Relaxed structures from a DFT study of the etch step CCl4(g) → CCl3 (on 1 Ru) + Cl (on 1 Ru), where the CCl3 is held only through its Cl, with no bond from its C to the surface (CCl4 breaking its C-Cl bond) on bare RuAl(110)

They can include metastable forms and reference structures, such as a clean host or a free molecule. Learned potentials proposed many of the starting structures, and made any amorphous part.

A slab (32 Al and 32 Ru atoms), relaxed in r2SCAN+rVV10 with the first 32 atoms held:
64
Lattice="11.9071 0 0 -5.9535 8.4196 0 0 0 25" pbc="T T F"
Al 1.488 0 6
Al 4.465 0 6
Al 7.442 0 6
Al 10.419 0 6
Ru 0 2.105 6
Ru 2.977 2.105 6
Ru 5.954 2.105 6
Ru 8.93 2.105 6
Al -1.488 4.21 6
Al 1.488 4.21 6
Al 4.465 4.21 6
Al 7.442 4.21 6
Ru -2.977 6.315 6
Ru 0 6.315 6
Ru 2.977 6.315 6
Ru 5.954 6.315 6
Ru 0 0 8.105
Ru 2.977 0 8.105
Ru 5.954 0 8.105
Ru 8.93 0 8.105
Al -1.488 2.105 8.105
Al 1.488 2.105 8.105
Al 4.465 2.105 8.105
Al 7.442 2.105 8.105
Ru -2.977 4.21 8.105
Ru 0 4.21 8.105
Ru 2.977 4.21 8.105
Ru 5.954 4.21 8.105
Al -4.465 6.315 8.105
Al -1.488 6.315 8.105
Al 1.488 6.315 8.105
Al 4.465 6.315 8.105
Al 1.49 0.001 10.193
Al 4.464 0.001 10.193
Al 7.442 0 10.192
Al 10.418 0 10.193
Ru 0 2.105 10.191
Ru 2.977 2.106 10.19
Ru 5.954 2.105 10.191
Ru 8.93 2.106 10.19
Al -1.488 4.21 10.192
Al 1.487 4.21 10.192
Al 4.466 4.21 10.192
Al 7.441 4.21 10.193
Ru -2.977 6.315 10.191
Ru 0 6.316 10.191
Ru 2.977 6.314 10.191
Ru 5.954 6.315 10.19
Ru 0.001 0 12.29
Ru 5.954 0 12.29
Ru 8.929 0 12.291
Al -1.487 2.103 12.281
Al 1.489 2.105 12.28
Al 4.464 2.103 12.28
Al 7.441 2.105 12.281
Ru -2.976 4.209 12.29
Ru 0 4.209 12.291
Ru 2.977 4.21 12.289
Ru 5.952 4.209 12.291
Al -1.488 6.314 12.281
Al 1.488 6.315 12.281
Al 4.466 6.316 12.28
Al 7.442 6.312 12.281
Ru -2.977 8.419 12.291

A slab (32 Al, 1 C, 4 Cl and 32 Ru atoms, net moment 0.2 μB), relaxed in r2SCAN+rVV10 with the first 32 atoms held:
69
Lattice="11.9071 0 0 -5.9535 8.4196 0 0 0 25" pbc="T T F"
Al 1.488 0 6
Al 4.465 0 6
Al 7.442 0 6
Al 10.419 0 6
Ru 0 2.105 6
Ru 2.977 2.105 6
Ru 5.954 2.105 6
Ru 8.93 2.105 6
Al -1.488 4.21 6
Al 1.488 4.21 6
Al 4.465 4.21 6
Al 7.442 4.21 6
Ru -2.977 6.315 6
Ru 0 6.315 6
Ru 2.977 6.315 6
Ru 5.954 6.315 6
Ru 0 0 8.105
Ru 2.977 0 8.105
Ru 5.954 0 8.105
Ru 8.93 0 8.105
Al -1.488 2.105 8.105
Al 1.488 2.105 8.105
Al 4.465 2.105 8.105
Al 7.442 2.105 8.105
Ru -2.977 4.21 8.105
Ru 0 4.21 8.105
Ru 2.977 4.21 8.105
Ru 5.954 4.21 8.105
Al -4.465 6.315 8.105
Al -1.488 6.315 8.105
Al 1.488 6.315 8.105
Al 4.465 6.315 8.105
Al 1.489 0.009 10.182
Al 4.466 0 10.186
Al 10.417 0 10.185
Ru -0.007 2.118 10.192
Ru 2.984 2.118 10.191
Ru 5.96 2.107 10.19
Ru 8.925 2.109 10.19
Al -1.484 4.21 10.206
Al 1.489 4.212 10.247
Al 4.462 4.209 10.205
Al 7.442 4.21 10.176
Ru -2.983 6.312 10.192
Ru -0.007 6.301 10.193
Ru 2.984 6.3 10.193
Ru 5.96 6.312 10.192
Al 1.489 8.41 10.184
Al 1.488 2.11 12.238
Al 1.489 6.315 12.237
Ru 0.002 0.002 12.278
Ru 2.975 0.002 12.28
Ru 5.957 0.003 12.282
Ru 8.927 0.004 12.282
Al 4.477 2.103 12.268
Al 7.442 2.1 12.29
Al 10.408 2.104 12.268
Ru 5.982 4.214 12.291
Ru 8.902 4.214 12.29
Al -4.465 6.329 12.289
Al -1.495 6.324 12.274
Al 4.471 6.323 12.273
Ru -0.028 4.211 12.423
Ru 3.005 4.211 12.42
Cl -0.032 4.302 14.794
Cl 3.011 4.298 14.793
Cl 1.488 1.9 15.596
C 1.49 3.648 15.669
Cl 1.49 4.253 17.301

A slab (32 Al, 1 C, 4 Cl and 32 Ru atoms, net moment 0.1 μB), relaxed in r2SCAN+rVV10 with the first 32 atoms held:
69
Lattice="11.9071 0 0 -5.9535 8.4196 0 0 0 25" pbc="T T F"
Al 1.488 0 6
Al 4.465 0 6
Al 7.442 0 6
Al 10.419 0 6
Ru 0 2.105 6
Ru 2.977 2.105 6
Ru 5.954 2.105 6
Ru 8.93 2.105 6
Al -1.488 4.21 6
Al 1.488 4.21 6
Al 4.465 4.21 6
Al 7.442 4.21 6
Ru -2.977 6.315 6
Ru 0 6.315 6
Ru 2.977 6.315 6
Ru 5.954 6.315 6
Ru 0 0 8.105
Ru 2.977 0 8.105
Ru 5.954 0 8.105
Ru 8.93 0 8.105
Al -1.488 2.105 8.105
Al 1.488 2.105 8.105
Al 4.465 2.105 8.105
Al 7.442 2.105 8.105
Ru -2.977 4.21 8.105
Ru 0 4.21 8.105
Ru 2.977 4.21 8.105
Ru 5.954 4.21 8.105
Al -4.465 6.315 8.105
Al -1.488 6.315 8.105
Al 1.488 6.315 8.105
Al 4.465 6.315 8.105
Al 1.495 0.009 10.181
Al 4.458 0.011 10.183
Al 10.415 0 10.206
Ru 0 2.104 10.197
Ru 2.976 2.122 10.208
Ru 5.955 2.105 10.197
Ru 8.93 2.089 10.209
Al -1.493 4.199 10.182
Al 1.495 4.211 10.221
Al 4.463 4.209 10.206
Al 7.447 4.201 10.181
Ru -2.975 6.314 10.191
Ru -0.024 6.315 10.169
Ru 2.977 6.314 10.198
Ru 5.974 6.315 10.174
Al 1.496 8.418 10.221
Al 1.421 6.315 12.185
Al 4.51 6.314 12.196
Ru 0.036 0.006 12.282
Ru 2.973 0.002 12.293
Ru 5.899 0.007 12.284
Al 1.494 2.133 12.283
Al 4.451 2.141 12.282
Al 7.449 2.076 12.284
Al 10.405 2.068 12.281
Ru -0.056 4.204 12.284
Ru 5.991 4.203 12.283
Ru 8.928 4.209 12.29
Al -4.449 6.315 12.27
Al -1.5 6.317 12.288
Ru 2.969 4.247 12.429
Ru 2.97 8.383 12.432
Cl 2.657 4.758 14.724
Cl 2.652 7.867 14.721
Cl 5.143 6.31 15.349
C 3.42 6.306 15.562
Cl 2.915 6.309 17.22
